Relaxed structures: P63/mmc Ti3SiC2(10-12) on Fm-3m TiC(100)

1 cell of Ti3SiC2(10-12) on 6 of TiC(100), with [1-210] along [011]; the film is strained by −0.2% and −0.4% in the plane and +0.3% along its normal. The learned potential PET-MAD placed the film on the substrate, for up to three pairs of terminations. DFT then relaxed up to 6 Å on each side of the interface, with the rest of the substrate held and the rest of the film rigid, and the same atoms of each slab alone.

The interface (56 C, 10 Si and 66 Ti atoms), relaxed in r2SCAN+rVV10:
132
Lattice="3.0589 0 0 0 18.3534 0 0 0 38.4" pbc="T T F"
C 3.058 0 7.072
C 3.058 3.059 7.072
C 3.058 6.118 7.072
C 3.058 9.177 7.072
C 3.058 12.236 7.072
C 3.058 15.294 7.072
Ti 1.528 1.53 7.173
Ti 1.528 4.589 7.173
Ti 1.528 7.648 7.173
Ti 1.528 10.707 7.173
Ti 1.528 13.766 7.173
Ti 1.528 16.825 7.173
C 1.528 1.529 9.246
C 1.528 4.588 9.246
C 1.528 7.647 9.246
C 1.528 10.706 9.246
C 1.528 13.764 9.246
C 1.528 16.823 9.246
Ti 3.058 0.002 9.262
Ti 3.058 3.061 9.262
Ti 3.058 6.12 9.262
Ti 3.058 9.178 9.262
Ti 3.058 12.237 9.262
Ti 3.058 15.296 9.262
C 3.059 -0.001 11.399
Ti 1.528 1.532 11.407
C 3.059 3.058 11.399
Ti 1.528 4.591 11.407
C 3.059 6.117 11.399
Ti 1.528 7.649 11.407
C 3.059 9.176 11.399
Ti 1.528 10.708 11.407
C 3.059 12.235 11.399
Ti 1.528 13.767 11.407
C 3.059 15.294 11.399
Ti 1.528 16.826 11.407
Ti 3.049 6.107 13.548
Ti 0.007 9.178 13.542
C 1.542 10.713 13.538
Ti 0.013 12.256 13.549
C 1.513 1.517 13.587
Ti 3.042 3.047 13.566
C 1.511 4.576 13.561
C 1.528 7.643 13.553
C 1.544 13.789 13.568
Ti 0.008 15.308 13.58
C 1.53 16.835 13.604
Ti 3.052 18.349 13.579
Ti 1.562 10.72 15.648
Ti 1.494 1.52 15.732
C 3.007 3.041 15.741
Ti 1.481 4.568 15.695
C 3.034 6.112 15.703
Ti 1.531 7.643 15.665
C 0.022 9.167 15.701
C 0.038 12.264 15.678
Ti 1.566 13.817 15.723
C 0.022 15.331 15.787
Ti 1.533 16.816 15.764
C 3.04 18.346 15.818
Ti 3.013 6.119 17.741
Ti 0.085 12.317 17.748
Ti 2.927 3.087 17.841
Ti 0.054 9.121 17.77
C 1.602 10.697 17.751
C 1.405 4.607 17.883
C 1.555 7.613 17.938
C 1.602 13.818 17.903
Ti 3.031 18.325 17.906
C 1.449 1.523 17.98
Ti 0.052 15.336 18.024
C 1.548 16.855 18.13
Ti 1.689 10.875 19.684
C 0.149 12.217 19.862
Ti 1.406 1.718 19.997
Ti 0.953 4.727 20.004
C 2.784 3.149 20.09
Ti 1.665 13.682 20.084
Ti 1.824 7.291 20.207
C 0.115 15.187 20.349
Si 0.22 9.188 20.541
Ti 1.628 16.532 20.621
C 2.033 3.566 21.279
Si 3.034 0.213 21.372
C 0.372 6.284 21.37
Ti 0.204 11.785 21.871
C 1.735 13.144 22.22
Si 1.765 9.776 22.264
Ti 0.364 2.72 22.45
Ti 1.906 5.339 22.631
Ti 0.21 14.584 22.594
Ti 0.284 7.821 22.846
C 1.753 16.027 23.03
Ti 0.248 17.272 23.615
C 0.325 4.32 23.844
Si 1.894 1.123 23.969
C 1.822 7.016 24.006
Si 0.259 10.373 24.184
Ti 1.784 12.519 24.217
C 0.273 13.781 24.719
Ti 1.805 3.549 25.039
Ti 0.275 6.093 25.203
Ti 1.804 15.27 25.204
Ti 1.804 8.639 25.367
C 0.274 16.76 25.686
Ti 1.805 18.07 26.224
C 1.805 5.131 26.414
Si 0.275 1.899 26.515
C 0.275 7.828 26.52
Si 1.801 11.069 26.462
Ti 0.273 13.24 26.713
C 1.803 14.539 27.263
Ti 0.275 4.339 27.587
Ti 0.274 16.015 27.716
Ti 1.804 6.862 27.768
Ti 0.274 9.406 27.853
C 1.804 17.474 28.227
Ti 0.274 0.452 28.742
Si 1.801 2.629 28.991
C 0.276 5.923 29.015
Si 0.269 11.821 28.962
C 1.804 8.618 29.063
Ti 1.803 14.005 29.277
C 0.274 15.268 29.852
Ti 1.807 5.058 30.06
Ti 0.274 7.777 30.217
Ti 1.805 16.734 30.182
Ti 1.801 10.182 30.552
C 0.275 18.14 30.841
Si 0.276 3.2 31.097
Ti 1.805 1.077 31.165
C 0.273 9.347 31.403

The strained slab of P63/mmc Ti3SiC2(10-12) alone (20 C, 10 Si and 30 Ti atoms), relaxed in r2SCAN+rVV10:
60
Lattice="3.0589 0 0 0 18.3534 0 0 0 25.6" pbc="T T F"
C 0.272 2.875 6.6
Si 0.272 8.888 6.556
Ti 1.801 11.016 6.829
C 0.272 12.331 7.18
Ti 1.802 2.012 7.45
Ti 0.273 4.444 7.759
Ti 1.801 13.754 7.802
Ti 1.802 7.218 7.906
C 0.272 15.239 8.142
Ti 1.801 16.51 8.691
Si 0.272 0.325 8.942
C 1.802 3.581 8.909
C 0.273 6.309 8.97
Si 1.802 9.541 9.001
Ti 0.272 11.734 9.274
C 1.801 13.063 9.768
Ti 0.273 2.777 10.102
Ti 1.802 5.333 10.23
Ti 0.272 14.517 10.269
Ti 0.272 7.861 10.439
C 1.801 15.993 10.723
Ti 0.272 17.293 11.254
C 0.273 4.352 11.463
Si 0.272 10.296 11.51
Si 1.802 1.125 11.564
C 1.802 7.051 11.581
Ti 1.801 12.482 11.78
C 0.271 13.783 12.313
Ti 1.803 3.551 12.633
Ti 0.273 6.095 12.796
Ti 1.802 15.272 12.797
Ti 1.801 8.64 12.961
C 0.272 16.762 13.279
Ti 1.802 18.072 13.818
C 1.802 5.133 14.008
Si 0.272 1.901 14.109
C 0.273 7.83 14.114
Si 1.799 11.071 14.056
Ti 0.271 13.242 14.307
C 1.8 14.54 14.857
Ti 0.272 4.341 15.181
Ti 0.272 16.016 15.31
Ti 1.802 6.864 15.362
Ti 0.272 9.408 15.447
C 1.801 17.475 15.82
Ti 0.272 0.454 16.336
Si 1.799 2.631 16.585
C 0.274 5.925 16.609
Si 0.266 11.822 16.556
C 1.802 8.62 16.657
Ti 1.801 14.007 16.87
C 0.271 15.27 17.446
Ti 1.805 5.059 17.653
Ti 0.271 7.779 17.811
Ti 1.803 16.736 17.775
Ti 1.799 10.183 18.146
C 0.273 18.142 18.434
Si 0.273 3.202 18.691
Ti 1.803 1.079 18.759
C 0.271 9.348 18.997
